Relaxed surfaces of Pd2Te3P (P-3m1)

Miller indices refer to the conventional cell with roughly a = 7.8 Å, c = 5.2 Å. A slab's termination, or an adsorbate's site, needn't be the most stable one. Unless it was free, the lattice is the bulk crystal's, which may come from another functional.

A (0001) slab (4 P, 8 Pd and 12 Te atoms), relaxed in RPBE:
24
Lattice="7.9552 0 0 -3.9776 6.8894 0 0 0 22.2433" pbc="T T F"
Te 0 2.276 6.968
Te -2.007 5.752 6.968
Te 2.007 5.752 6.968
P 3.978 2.296 7.57
Pd 0 0 8.442
Pd -1.975 3.453 8.387
Pd 1.975 3.453 8.387
Pd 0 6.873 8.387
P 0 4.593 9.272
Te 2.017 1.164 9.83
Te 5.938 1.164 9.83
Te 3.978 4.56 9.83
Te 0 2.329 12.413
Te -1.961 5.725 12.413
Te 1.961 5.725 12.413
P 3.978 2.296 12.971
Pd 0 0 13.802
Pd 3.978 0.016 13.856
Pd 2.003 3.437 13.856
Pd 5.952 3.437 13.856
P 0 4.593 14.673
Te 1.971 1.138 15.275
Te 5.984 1.138 15.275
Te 3.978 4.614 15.275

A (0001) slab with H added as an adsorbate (1 H, 4 P, 8 Pd and 12 Te atoms), relaxed in RPBE with the first 12 atoms held:
25
Lattice="7.9552 0 0 -3.9776 6.8894 0 0 0 22.2433" pbc="T T F"
Te 0 2.276 5.718
Te -2.007 5.752 5.718
Te 2.007 5.752 5.718
P 3.978 2.296 6.32
Pd -1.975 3.453 7.137
Pd 1.975 3.453 7.137
Pd 0 6.873 7.137
Pd 0 0 7.192
P 0 4.593 8.022
Te 2.017 1.164 8.58
Te 5.938 1.164 8.58
Te 3.978 4.56 8.58
Te 0 2.302 11.138
Te -1.984 5.738 11.138
Te 1.984 5.738 11.138
P 3.978 2.296 11.779
Pd 0 0 12.567
Pd 3.978 0.014 12.642
Pd 2.001 3.438 12.642
Pd 5.954 3.438 12.642
P 0 4.593 13.521
Te 1.983 1.145 14.049
Te 5.973 1.145 14.049
Te 3.978 4.6 14.049
H 0 4.593 14.962
